Relaxed structures: In0.75Al0.25P/Al0.0625Ga0.9375As on Al0.25Ga0.75As(001)

Each layer is strained to the substrate's lattice, and an alloy is one quasirandom cell.

Bulk In0.75Al0.25P, strained in its (001) plane (4 Al, 12 In and 16 P atoms), relaxed in r2SCAN+rVV10:
32
Lattice="7.9974 0 0 0 7.9974 0 0 0 11.8023" pbc="T T T"
In 4.013 0.022 0.707
In 7.982 0.025 0.704
Al 4.014 3.979 0.714
In 7.983 3.977 0.707
P 2.111 3.985 2.121
P 5.887 3.996 2.144
P 2.009 0.008 2.215
P 5.989 0.001 2.238
In 2.061 2.02 3.714
In 5.939 2.022 3.716
In 2.063 5.974 3.716
In 5.943 5.974 3.718
P 0 2.01 5.139
P 7.991 5.988 5.163
P 4.001 2.001 5.348
P 4.016 5.996 5.371
Al 4.016 0.015 6.675
In 7.973 0.015 6.67
Al 4.017 3.983 6.67
In 7.973 3.984 6.67
P 2.105 0 8.048
P 2.098 3.999 8.024
P 5.883 0.1 8.141
P 5.893 3.898 8.117
In 2.048 2.014 9.565
Al 5.946 2.016 9.563
In 2.054 5.983 9.562
In 5.946 5.984 9.559
P 7.897 2.001 10.917
P 0.003 6 11.011
P 4.101 2.102 11.059
P 4 5.897 11.154

A superlattice of the two layers (7 Al, 24 As, 22 Ga, 19 In and 24 P atoms), relaxed in r2SCAN:
96
Lattice="7.9974 0 0 0 7.9974 0 0 0 34.6402" pbc="T T T"
Al 3.994 4.004 0.711
In 0.008 7.993 0.749
In 3.993 7.992 0.683
In 0.007 4.004 0.751
P 5.875 4.004 2.13
P 2.125 4.013 2.152
P 2.03 7.983 2.244
P 5.971 7.994 2.221
In 2.068 2.02 3.711
In 5.932 2.02 3.699
In 5.934 5.978 3.713
In 2.07 5.977 3.762
P 7.993 2.013 5.121
P 7.978 5.988 5.167
P 4.005 2.002 5.343
P 4.03 5.996 5.387
Al 4.019 0.02 6.669
In 7.969 0.022 6.66
Al 4.019 3.98 6.666
In 7.969 3.98 6.666
P 2.106 0.002 8.032
P 2.1 3.997 8.011
P 5.88 0.103 8.13
P 5.889 3.896 8.109
In 2.056 2.013 9.55
Al 5.94 2.015 9.545
In 2.062 5.984 9.544
In 5.939 5.985 9.541
P 7.895 2 10.875
P 0.002 6.002 10.973
P 4.104 2.099 11.05
P 4.002 5.901 11.15
In 4.018 0.025 12.511
In 7.976 0.028 12.457
Al 4.018 3.976 12.505
In 7.977 3.974 12.456
P 2.088 3.971 13.875
P 5.908 3.991 13.918
P 1.982 0.021 13.979
P 6.015 0.004 14.024
In 2.013 5.967 15.44
In 2.012 2.025 15.487
In 5.987 2.027 15.502
In 5.987 5.968 15.489
P 0.005 2.019 17.022
P 3.995 2.005 17.044
P 0.014 5.975 17
P 3.987 5.99 17.024
Ga 0.004 4.002 18.326
Ga 3.994 4.002 18.334
Al 0.005 7.991 18.28
Ga 3.995 7.992 18.322
As 1.997 4 19.738
As 5.999 4.002 19.729
As 1.988 7.995 19.716
As 6.01 7.993 19.708
Ga 1.999 1.994 21.13
Ga 5.999 1.994 21.124
Ga 1.999 6.003 21.133
Ga 5.999 6.002 21.13
As 4 1.997 22.534
As 7.996 1.997 22.536
As -0.001 5.999 22.54
As 4 5.999 22.537
Ga -0.001 0 23.945
Ga 4 0 23.944
Ga -0.001 3.998 23.944
Ga 4 3.998 23.943
As 1.999 0 25.347
As 5.998 0 25.349
As 1.999 3.998 25.349
As 5.999 3.998 25.35
Ga 1.998 1.998 26.754
Ga 6 1.998 26.755
Ga 1.997 5.999 26.754
Ga 6 5.999 26.755
As 0 1.988 28.169
As 3.999 1.997 28.157
As 0 6.009 28.169
As 3.999 6 28.158
Al 0 0.001 29.599
Ga 3.999 0.001 29.568
Ga 0 3.998 29.555
Ga 3.999 3.998 29.558
As 2.016 0.001 30.993
As 5.982 0.002 30.997
As 1.999 3.998 30.956
As 5.999 3.997 30.959
Ga 2.016 2.016 32.387
Ga 5.983 2.017 32.393
Ga 2.016 5.981 32.383
Ga 5.983 5.982 32.386
As 0.003 5.997 33.748
As 0.004 2.001 33.757
As 3.996 2.102 33.819
As 3.997 5.895 33.809
